Relaxed surfaces of TiNb3Sr4O12 (Im-3m)

Miller indices refer to the conventional cell with roughly a = 8.0 Å. A slab's termination, or an adsorbate's site, needn't be the most stable one. Unless it was free, the lattice is the bulk crystal's, which may come from another functional.

A (100) slab (9 Nb, 36 O, 12 Sr and 3 Ti atoms), relaxed in r2SCAN with the first 20 atoms held:
60
Lattice="8.0137 0 0 0 8.0137 0 0 0 25.4288" pbc="T T F"
Nb 0 0 11.707
O 2.003 0 11.707
Nb 4.007 0 11.707
O 6.01 0 11.707
O 0 2.003 11.707
O 4.007 2.015 11.707
Nb 0 4.007 11.707
O 2.015 4.007 11.707
Ti 4.007 4.007 11.707
O 5.999 4.007 11.707
O 0 6.01 11.707
O 4.007 5.999 11.707
O 0 0 13.722
O 4.007 0 13.71
Sr 2.003 2.003 13.71
Sr 6.01 2.003 13.71
O 0 4.007 13.71
O 4.007 4.007 13.699
Sr 2.003 6.01 13.71
Sr 6.01 6.01 13.71
O 4.007 2.01 7.745
O 2.01 4.007 7.745
O 6.004 4.007 7.745
O 4.007 6.004 7.745
Ti 0 0 7.843
O 1.999 0 7.766
Nb 4.007 0 7.78
O 6.015 0 7.766
O 0 1.999 7.766
Nb 0 4.007 7.78
Nb 4.007 4.007 7.812
O 0 6.015 7.766
Sr 1.997 1.997 9.586
Sr 6.017 1.997 9.586
Sr 1.997 6.017 9.586
Sr 6.017 6.017 9.586
O 0 0 9.693
O 4.007 0 9.69
O 0 4.007 9.69
O 4.007 4.007 9.723
Ti 0 0 15.7
O 1.984 0 15.707
Nb 4.007 0 15.741
O 6.03 0 15.707
O 0 1.984 15.707
O 4.007 1.994 15.699
Nb 0 4.007 15.741
O 1.994 4.007 15.699
Nb 4.007 4.007 15.741
O 6.019 4.007 15.699
O 0 6.03 15.707
O 4.007 6.019 15.699
Sr 1.934 1.934 17.484
Sr 6.08 1.934 17.484
Sr 1.934 6.08 17.484
Sr 6.08 6.08 17.484
O 0 0 17.673
O 4.007 0 17.703
O 0 4.007 17.703
O 4.007 4.007 17.678

A (110) slab (6 Nb, 24 O, 8 Sr and 2 Ti atoms), relaxed in r2SCAN with the first 16 atoms held:
40
Lattice="6.9401 0 0 -2.3134 6.5432 0 0 0 26.7414" pbc="T T F"
O 3.47 0 11.95
Sr 1.157 1.636 11.95
Nb 4.627 1.636 11.95
O -1.157 3.272 11.95
Nb 0 4.907 11.95
Sr 3.47 4.907 11.95
O 5.79 0.813 13.375
O 3.47 2.454 13.367
O 1.157 4.089 13.367
O -1.163 5.73 13.375
Ti 0 0 14.783
Sr 3.47 0 14.783
O 1.15 1.626 14.783
Sr -1.157 3.272 14.783
Nb 2.313 3.272 14.783
O 3.477 4.917 14.783
O -0.897 5.542 8.069
O 3.679 2.306 8.154
O 1.059 1.711 9.095
Sr -1.114 3.207 9.094
O 3.366 4.974 9.095
Nb -2.154 6.43 9.078
Sr 1.232 6.525 9.094
Ti 2.498 3.141 9.164
O 5.655 0.909 10.395
O 0.999 4.201 10.355
O 3.276 2.591 10.744
O -1.348 5.86 10.729
O 5.643 0.917 16.008
O 0.984 4.211 15.993
O 3.369 2.525 16.344
O -1.279 5.812 16.346
Sr 1.209 1.574 17.528
Sr 3.546 4.879 17.528
O 3.387 0.075 17.628
Nb 4.801 1.513 17.635
O 5.685 3.325 17.628
Nb 0.142 4.807 17.639
O 1.406 3.913 18.628
O 6.041 0.635 18.665

A (310) slab (15 Nb, 60 O, 20 Sr and 5 Ti atoms), relaxed in r2SCAN with the first 40 atoms held:
100
Lattice="8.0137 0 0 -4.0069 12.6708 0 0 0 28.7154" pbc="T T F"
O 0 3.179 12.138
O 4.007 3.168 12.135
O 0 9.503 12.135
O 4.007 9.507 12.124
Ti 0 5.068 12.768
O 1.992 5.068 12.768
Nb 4.007 5.068 12.768
O 6.022 5.068 12.768
Sr -2.003 11.404 12.768
Sr 2.003 11.404 12.768
O 0 0.634 13.402
O 4.007 0.63 13.413
O 0 6.958 13.398
O 4.007 6.969 13.402
Sr 2.003 2.534 14.035
Sr 6.01 2.534 14.035
O -2.003 8.87 14.035
Nb 0 8.87 14.035
O 2.003 8.87 14.035
Nb 4.007 8.87 14.035
O 0 4.438 14.658
O 4.007 4.435 14.669
O 0 10.781 14.673
O 4.007 10.77 14.669
Nb 0 0 15.302
O 2.015 0 15.302
Ti 4.007 0 15.302
O 5.999 0 15.302
Sr -2.003 6.335 15.302
Sr 2.003 6.335 15.302
O 0 1.901 15.936
O 4.007 1.89 15.932
O 0 8.236 15.936
O 4.007 8.232 15.947
Nb 0 3.801 16.57
O 2.003 3.801 16.57
Nb 4.007 3.801 16.57
O 6.01 3.801 16.57
Sr -2.003 10.137 16.57
Sr 2.003 10.137 16.57
O 2.04 2.398 7.708
O 5.974 2.398 7.708
Nb 0 2.617 7.799
Ti 4.007 2.693 7.929
O 0 4.483 8.235
O 4.007 4.386 8.504
O 0 11.221 8.534
O -2.005 6.34 9.017
Nb 0 6.323 9.042
O 2.005 6.34 9.017
Nb 4.007 6.378 9.084
Sr -1.953 12.648 9.114
Sr 1.953 12.648 9.114
O 0 1.809 9.528
O 4.007 1.778 9.555
O 0 8.233 9.663
O 4.007 8.254 9.694
Nb 0 10.161 10.069
O -2.032 10.197 10.242
O 2.032 10.197 10.242
Sr 1.983 3.893 10.276
Sr 6.03 3.893 10.276
Ti 4.007 10.051 10.342
O 0 5.638 10.848
O 4.007 12.013 10.813
O 4.007 5.702 10.873
O 0 11.985 11.052
Sr -1.962 7.702 11.434
Sr 1.962 7.702 11.434
Nb 4.007 1.249 11.537
Nb 0 1.255 11.485
O 2.003 1.265 11.491
O 6.011 1.265 11.491
O 0 5.795 17.022
O 4.007 5.755 17.065
O 4.007 11.783 17.111
O 0 12.009 17.17
O -2.012 7.587 17.828
Nb 0 7.593 17.85
O 2.012 7.587 17.828
Ti 4.007 7.613 17.87
Sr 2.132 1.341 18.058
Sr 5.882 1.341 18.058
O 0 9.497 18.274
O 4.007 3.388 18.466
O 0 3.54 18.463
O 4.007 9.406 18.525
Sr 2.083 5.202 18.915
Sr 5.931 5.202 18.915
O -2.028 11.29 19.072
O 2.028 11.29 19.072
Nb 4.007 11.549 19.06
Nb 0 11.454 19.239
O 0 0.666 19.398
O 4.007 0.585 19.578
O 4.007 6.8 19.615
O 0 6.935 19.675
Sr -1.981 8.913 20.122
Sr 1.981 8.913 20.122
O 0 10.321 20.743

A (411) slab (18 Nb, 72 O, 24 Sr and 6 Ti atoms), relaxed in r2SCAN with the first 44 atoms held:
120
Lattice="11.3331 0 0 -5.6666 12.0206 0 0 0 26.7359" pbc="T T F"
O 1.417 1.336 11.478
O 4.258 1.343 11.48
O 7.075 1.343 11.48
O 9.916 1.336 11.478
Nb 0 2.671 11.95
Ti 5.667 2.671 11.95
Sr -2.833 8.682 11.95
Sr 2.833 8.682 11.95
O 5.667 8.685 11.939
O 0 8.678 11.961
O -1.417 4.007 12.422
O 1.417 4.007 12.422
O 4.258 3.999 12.419
O 7.075 3.999 12.419
Nb 2.833 5.342 12.894
Nb 8.5 5.342 12.894
O -2.833 11.353 12.894
Sr 0 11.353 12.894
O 2.833 11.353 12.894
Sr 5.667 11.353 12.894
O -1.408 6.686 13.369
O 1.408 6.686 13.369
O 4.25 6.678 13.367
O 7.083 6.678 13.367
O 0 2 13.85
Sr 2.833 2.003 13.839
O 5.667 2.007 13.828
Sr 8.5 2.003 13.839
Ti 0 8.014 13.839
Nb 5.667 8.014 13.839
O -4.25 9.349 14.311
O -1.408 9.342 14.308
O 1.408 9.342 14.308
O 4.25 9.349 14.311
Sr 0 4.675 14.783
O 2.833 4.675 14.783
Sr 5.667 4.675 14.783
O 8.5 4.675 14.783
Nb -2.833 10.685 14.783
Nb 2.833 10.685 14.783
O 1.408 0.008 15.258
O 4.25 0 15.255
O 7.083 0 15.255
O 9.925 0.008 15.258
O 5.664 2.434 7.396
O -0.024 2.62 7.461
Nb 5.677 4.024 8.253
Ti 0.003 4.112 8.349
O 0.162 10.289 8.314
O 5.701 10.302 8.359
Sr -3.029 10.062 8.481
Sr 2.913 10.066 8.477
O 7.194 5.145 8.579
O -1.466 5.239 8.633
O 1.507 5.196 8.621
O 4.182 5.172 8.585
Sr -0.008 0.709 9.005
O 8.497 0.54 9.116
O 2.777 0.551 9.111
Sr 5.69 0.631 9.112
Nb -2.846 6.583 9.143
Nb 2.85 6.573 9.146
O -1.461 8.036 9.517
O 4.218 8.012 9.5
O 7.09 7.99 9.5
O 1.44 7.984 9.555
Nb 0.007 9.324 9.943
Ti 5.654 9.356 9.975
O 5.671 3.319 10.065
O 0 3.365 10.058
Sr 2.868 3.343 10.205
Sr 8.464 3.35 10.212
O -4.216 10.597 10.638
O 1.449 10.616 10.644
O 4.229 10.618 10.616
O -1.425 10.653 10.56
Nb 2.833 0.008 10.965
Nb 8.5 0.004 10.975
O -2.838 6.046 10.992
O 2.847 6.034 10.992
Sr 5.665 6.148 11.046
Sr 0.001 6.142 11.073
Ti 0.001 1.345 15.724
Nb 5.667 1.341 15.744
Sr -2.809 7.254 15.664
O -0.004 7.342 15.714
Sr 2.81 7.256 15.664
O 5.664 7.334 15.742
O 1.387 2.73 16.129
O 4.266 2.745 16.112
O 7.067 2.747 16.106
O 9.946 2.729 16.134
Sr 0 9.963 16.485
Sr 5.667 10.079 16.537
O -2.817 10.019 16.697
O 2.821 10.018 16.696
Nb 2.832 4.025 16.785
Nb 8.504 4.025 16.784
O -1.393 5.366 17.203
O 1.395 5.369 17.202
O 4.31 5.356 17.213
O 7.026 5.358 17.209
Ti 5.668 6.748 17.481
Sr 2.702 0.684 17.637
Sr 8.632 0.684 17.638
O 0.001 0.791 17.57
O 5.668 0.84 17.611
Nb 0.002 6.803 17.581
O 4.353 8.105 18.087
O 6.989 8.102 18.08
O 1.341 8.17 18.143
Sr 0.005 3.214 18.213
O -1.332 8.172 18.152
Sr 5.673 3.268 18.268
O 2.845 3.065 18.433
O 8.468 3.064 18.433
Nb -2.895 9.266 18.491
Nb 2.9 9.267 18.491
O -2.991 10.855 19.35
O 2.985 10.856 19.35

A (210) slab (18 Nb, 72 O, 24 Sr and 6 Ti atoms), relaxed in r2SCAN with the first 40 atoms held:
120
Lattice="8.0137 0 0 0 17.9193 0 0 0 25.2713" pbc="T T F"
O 0 0 11.289
O 4.007 0.01 11.294
Sr 2.003 4.48 11.289
Sr 6.01 4.48 11.289
O 0 8.949 11.284
O 4.007 8.96 11.289
Sr 2.003 13.439 11.289
Sr 6.01 13.439 11.289
Nb 0 1.792 12.185
O 2.015 1.792 12.185
Ti 4.007 1.792 12.185
O 5.999 1.792 12.185
O 0 6.277 12.175
O 4.007 6.272 12.185
Nb 0 10.752 12.185
O 2.003 10.752 12.185
Nb 4.007 10.752 12.185
O 6.01 10.752 12.185
O 0 15.226 12.195
O 4.007 15.231 12.185
O 0 3.584 13.081
O 4.007 3.573 13.076
Sr 2.003 8.064 13.081
Sr 6.01 8.064 13.081
O 4.007 12.543 13.081
O 0 12.554 13.086
Sr 2.003 17.023 13.081
Sr 6.01 17.023 13.081
O 0 0.896 13.977
O 4.007 0.901 13.967
Nb 0 5.376 13.977
O 2.003 5.376 13.977
Nb 4.007 5.376 13.977
O 6.01 5.376 13.977
O 0 9.856 13.977
O 4.007 9.85 13.987
Ti 0 14.335 13.977
O 1.992 14.335 13.977
Nb 4.007 14.335 13.977
O 6.022 14.335 13.977
O 0 10.727 7.824
O 0 1.77 7.896
O 4.007 1.771 7.873
Sr 1.92 6.215 8.034
Sr 6.093 6.215 8.034
O 4.007 10.775 8.023
Sr 1.927 15.128 8.016
Sr 6.087 15.128 8.016
Nb 4.007 3.416 8.646
Nb 0 3.456 8.595
O 2.01 3.673 8.641
O 6.004 3.673 8.641
O 0 7.903 8.615
O 4.007 7.912 8.559
Nb 0 12.391 8.558
O 2.014 12.647 8.641
O 6 12.647 8.641
O 0 16.853 8.577
O 4.007 16.925 8.572
Ti 4.007 12.364 8.756
Sr 1.995 0.774 9.129
Sr 6.019 0.774 9.129
Sr 1.977 9.708 9.07
Sr 6.036 9.708 9.07
O 4.007 14.377 9.349
O 0 5.399 9.546
O 4.007 5.383 9.503
O 0 14.338 9.565
Ti 0 7.187 10.378
O 2.002 7.16 10.398
Nb 4.007 7.189 10.351
O 6.011 7.16 10.398
Nb 0 16.124 10.409
O 2.007 16.128 10.393
O 6.007 16.128 10.393
Nb 4.007 16.193 10.354
O 4.007 2.807 10.494
O 0 2.851 10.5
O 0 11.798 10.473
O 4.007 11.835 10.522
O 0 7.192 14.724
O 4.007 7.222 14.679
O 0 16.225 14.675
O 4.007 16.196 14.691
Sr 2.043 2.509 14.768
Sr 5.97 2.509 14.768
Sr 2.021 11.328 14.823
Sr 5.993 11.328 14.823
O 2.004 0.007 15.672
O 6.009 0.007 15.672
O 1.988 8.841 15.68
O 6.025 8.841 15.68
O 0 4.611 15.871
O 4.007 4.615 15.871
Ti 4.007 8.752 15.905
O 4.007 13.635 15.869
Nb 0 17.826 15.867
Nb 4.007 17.841 15.87
Nb 0 8.804 15.99
O 0 13.968 16.021
O 0 1.907 16.51
Sr 2.025 6.315 16.614
Sr 5.989 6.315 16.614
Sr 1.99 15.308 16.615
Sr 6.024 15.308 16.615
O 4.007 1.797 16.675
O 4.007 10.605 16.652
O 0 10.559 16.813
Nb 0 12.462 17.187
Ti 0 3.489 17.33
O 0 7.558 17.348
O 4.007 7.598 17.259
Nb 4.007 12.337 17.307
O 2.011 12.599 17.343
O 6.003 12.599 17.343
O 4.007 16.659 17.291
O 0 16.751 17.336
Nb 4.007 3.497 17.462
O 1.984 3.781 17.659
O 6.029 3.781 17.659
